Relaxed structures: Fm-3m Ir(110) on I41/a BaAu2O4(112)

6 cells of Ir(110) on 1 of BaAu2O4(112), with [1-1-1] along [11-1]; the film is strained by +3.4% and −3.2% in the plane and +0.4% along its normal. The learned potential PET-MAD placed the film on the substrate, for up to three pairs of terminations. DFT then relaxed up to 6 Å on each side of the interface, with the rest of the substrate held and the rest of the film rigid, and the same atoms of each slab alone.

The interface (24 Au, 12 Ba, 54 Ir and 48 O atoms), relaxed in r2SCAN+rVV10:
138
Lattice="6.8618 0 0 0 9.0873 0 0 0 46.08" pbc="T T F"
O 0.055 6.757 6.913
Au 1.648 5.747 7.49
O 6.171 2.382 7.711
O 1.965 8.831 7.655
Au 0.179 8.186 8.317
O 5.023 2.078 8.433
Ba 1.943 2.261 8.434
Ba 5.506 4.827 8.467
Au 3.586 8.091 8.538
O 2.947 4.792 8.705
O 5.401 7.433 9.174
O 0.325 0.555 9.709
Au 5.377 1.225 10.242
O 0.759 3.973 10.21
Au 1.961 5.579 10.321
O 3.03 7.257 10.381
O 3.497 1.804 10.727
O 5.119 4.174 11.21
Ba 1.711 0.013 11.933
Au 3.401 3.416 11.923
Au 6.822 3.396 11.944
O 0.967 6.395 11.857
Ba 5.158 6.835 11.941
O 5.811 0.387 12.04
O 1.691 2.657 12.681
O 3.298 5.09 13.05
O 3.808 8.541 13.627
Au 4.909 1.136 13.657
O 6.009 2.818 13.686
Au 1.478 5.68 13.657
O 6.519 6.269 14.263
O 1.265 8.702 14.632
O 3.976 1.886 15.268
Ba 1.267 2.272 15.359
Ba 4.697 4.544 15.359
Au 2.982 7.951 15.359
Au 6.413 7.951 15.359
O 1.988 4.929 15.45
O 4.699 7.201 16.086
O 6.306 0.546 16.455
O 6.817 3.997 17.032
Au 4.486 1.136 17.061
Au 1.056 5.68 17.061
O 2.156 7.362 17.09
O 2.666 1.726 17.668
O 4.273 4.158 18.036
O 0.123 6.43 18.672
Ba 0.844 0 18.764
Au 2.56 3.408 18.764
Au 5.991 3.408 18.764
Ba 4.275 6.816 18.764
O 4.997 0.386 18.855
O 0.846 2.657 19.491
O 2.453 5.09 19.859
O 2.964 8.541 20.437
Au 4.064 1.136 20.466
O 5.165 2.818 20.495
Au 0.633 5.68 20.466
O 5.675 6.269 21.073
O 0.42 8.702 21.441
O 3.097 1.922 22.041
Ba 0.414 2.325 22.181
Ba 3.871 4.528 22.158
O 1.152 4.928 22.228
Au 5.573 7.947 22.15
Au 2.133 7.958 22.172
O 3.856 7.193 22.869
O 5.447 0.586 23.163
Au 3.628 1.11 23.794
O 1.318 7.4 23.938
O 5.939 4.054 23.967
Au 0.206 5.704 23.978
O 1.814 1.661 24.521
O 3.335 4.109 24.869
O 4.171 0.179 25.443
Ba 3.427 6.721 25.469
Ba 6.854 9.055 25.467
Au 1.677 3.332 25.668
Au 5.017 3.522 25.776
O 6.727 2.655 26.485
O 1.424 5.077 26.613
O 5.909 6.753 26.572
Au 3.944 1.399 27.092
O 2.145 8.277 27.208
Ir 6.288 2.179 28.414
Ir 6.089 6.681 28.384
Ir 1.55 0.571 28.499
Ir 3.954 3.668 28.467
Ir 1.626 5.158 28.469
Ir 3.728 8.24 28.515
Ir 6.182 4.45 29.705
Ir 3.831 5.929 29.714
Ir 6.099 8.944 29.677
Ir 3.886 1.419 29.822
Ir 1.586 2.897 29.762
Ir 1.499 7.414 29.836
Ir 1.577 0.646 31.127
Ir 6.163 2.154 31.078
Ir 3.87 3.67 31.117
Ir 1.572 5.18 31.134
Ir 6.12 6.689 31.1
Ir 3.862 8.208 31.145
Ir 3.873 1.403 32.505
Ir 1.562 2.905 32.505
Ir 6.152 4.426 32.498
Ir 3.856 5.933 32.509
Ir 1.571 7.451 32.511
Ir 6.146 8.963 32.496
Ir 1.568 0.637 33.854
Ir 6.142 2.151 33.854
Ir 3.855 3.666 33.854
Ir 1.568 5.18 33.854
Ir 6.142 6.695 33.854
Ir 3.855 8.209 33.854
Ir 3.854 1.394 35.173
Ir 1.567 2.909 35.173
Ir 6.141 4.423 35.173
Ir 3.854 5.938 35.173
Ir 1.567 7.453 35.173
Ir 6.141 8.967 35.173
Ir 1.573 0.638 36.554
Ir 6.148 2.153 36.554
Ir 3.86 3.667 36.554
Ir 1.573 5.182 36.554
Ir 6.148 6.697 36.554
Ir 3.86 8.211 36.554
Ir 3.861 1.395 37.955
Ir 1.574 2.91 37.955
Ir 6.148 4.424 37.955
Ir 3.861 5.939 37.955
Ir 1.574 7.453 37.955
Ir 6.148 8.968 37.955
Ir 1.571 0.639 39.16
Ir 6.146 2.154 39.16
Ir 3.859 3.668 39.16
Ir 1.571 5.183 39.16
Ir 6.146 6.697 39.16
Ir 3.859 8.212 39.16

The slab of I41/a BaAu2O4(112) alone (24 Au, 12 Ba and 48 O atoms), relaxed in r2SCAN+rVV10:
84
Lattice="6.8618 0 0 0 9.0873 0 0 0 33.6" pbc="T T F"
O 0.055 6.757 6.601
Au 1.648 5.747 7.178
O 1.965 8.831 7.343
O 6.171 2.382 7.399
Au 0.179 8.186 8.005
O 5.023 2.078 8.121
Ba 1.943 2.261 8.123
Ba 5.506 4.827 8.155
Au 3.586 8.091 8.226
O 2.947 4.792 8.393
O 5.401 7.433 8.862
O 0.325 0.555 9.397
Au 5.377 1.225 9.93
O 0.759 3.973 9.898
Au 1.961 5.579 10.009
O 3.03 7.257 10.069
O 3.497 1.804 10.415
O 5.119 4.174 10.898
O 0.967 6.395 11.545
Ba 1.711 0.013 11.621
Au 3.401 3.416 11.611
Au 6.822 3.396 11.632
Ba 5.158 6.835 11.629
O 5.811 0.387 11.728
O 1.691 2.657 12.37
O 3.298 5.09 12.738
Au 4.909 1.136 13.345
Au 1.478 5.68 13.345
O 3.808 8.541 13.316
O 6.009 2.818 13.374
O 6.519 6.269 13.951
O 1.265 8.702 14.32
O 3.976 1.886 14.956
Ba 1.267 2.272 15.047
Ba 4.697 4.544 15.047
Au 2.982 7.951 15.047
Au 6.413 7.951 15.047
O 1.988 4.929 15.139
O 4.699 7.201 15.774
O 6.306 0.546 16.143
Au 4.486 1.136 16.75
O 6.817 3.997 16.72
Au 1.056 5.68 16.75
O 2.156 7.362 16.779
O 2.666 1.726 17.356
O 4.273 4.158 17.725
O 0.123 6.43 18.36
Ba 0.844 0 18.452
O 4.997 0.386 18.543
Au 2.56 3.408 18.452
Au 5.991 3.408 18.452
Ba 4.275 6.816 18.452
O 0.846 2.657 19.179
O 2.453 5.09 19.547
O 2.964 8.541 20.125
Au 4.064 1.136 20.154
O 5.165 2.818 20.183
Au 0.633 5.68 20.154
O 5.675 6.269 20.761
O 0.42 8.702 21.129
O 3.113 1.911 21.726
Au 5.572 7.954 21.843
Ba 0.408 2.325 21.875
Ba 3.833 4.581 21.878
Au 2.141 7.957 21.863
O 1.148 4.994 21.975
O 3.856 7.227 22.599
O 5.478 0.577 22.86
Au 3.652 1.096 23.451
O 5.94 4.091 23.488
Au 0.115 5.758 23.551
O 1.356 7.354 23.607
O 1.827 1.645 24.119
O 3.369 4.047 24.562
O 5.966 6.541 25.014
O 4.277 0.23 25.132
Au 5.069 3.233 25.256
Au 1.645 3.334 25.278
Ba 3.37 6.689 25.414
Ba 0.139 8.986 25.362
O 6.785 2.514 25.904
O 1.493 4.949 26.26
Au 3.516 1.38 26.526
O 2.306 8.972 26.917

The strained slab of Fm-3m Ir(110) alone (54 Ir atoms), relaxed in r2SCAN+rVV10:
54
Lattice="6.8618 0 0 0 9.0873 0 0 0 24" pbc="T T F"
Ir 1.567 0.636 6.719
Ir 6.142 2.151 6.719
Ir 3.854 3.665 6.719
Ir 1.567 5.18 6.719
Ir 6.141 6.694 6.719
Ir 3.854 8.209 6.719
Ir 3.854 1.394 7.886
Ir 1.567 2.908 7.886
Ir 6.141 4.423 7.886
Ir 3.854 5.937 7.886
Ir 1.567 7.452 7.886
Ir 6.141 8.966 7.886
Ir 1.567 0.636 9.316
Ir 6.142 2.151 9.316
Ir 3.854 3.666 9.316
Ir 1.567 5.18 9.316
Ir 6.142 6.695 9.316
Ir 3.854 8.209 9.316
Ir 3.854 1.394 10.671
Ir 1.567 2.908 10.671
Ir 6.142 4.423 10.671
Ir 3.854 5.937 10.671
Ir 1.567 7.452 10.671
Ir 6.142 8.966 10.671
Ir 1.567 0.636 12.007
Ir 6.141 2.151 12.007
Ir 3.854 3.665 12.007
Ir 1.567 5.18 12.007
Ir 6.141 6.694 12.007
Ir 3.854 8.209 12.007
Ir 3.853 1.394 13.326
Ir 1.566 2.909 13.326
Ir 6.141 4.423 13.326
Ir 3.853 5.938 13.326
Ir 1.566 7.452 13.326
Ir 6.141 8.967 13.326
Ir 1.572 0.638 14.708
Ir 6.147 2.153 14.708
Ir 3.859 3.667 14.708
Ir 1.572 5.182 14.708
Ir 6.147 6.696 14.708
Ir 3.859 8.211 14.708
Ir 3.86 1.395 16.108
Ir 1.573 2.909 16.108
Ir 6.147 4.424 16.108
Ir 3.86 5.939 16.108
Ir 1.573 7.453 16.108
Ir 6.147 8.968 16.108
Ir 1.571 0.639 17.314
Ir 6.145 2.153 17.314
Ir 3.858 3.668 17.314
Ir 1.571 5.183 17.314
Ir 6.145 6.697 17.314
Ir 3.858 8.212 17.314
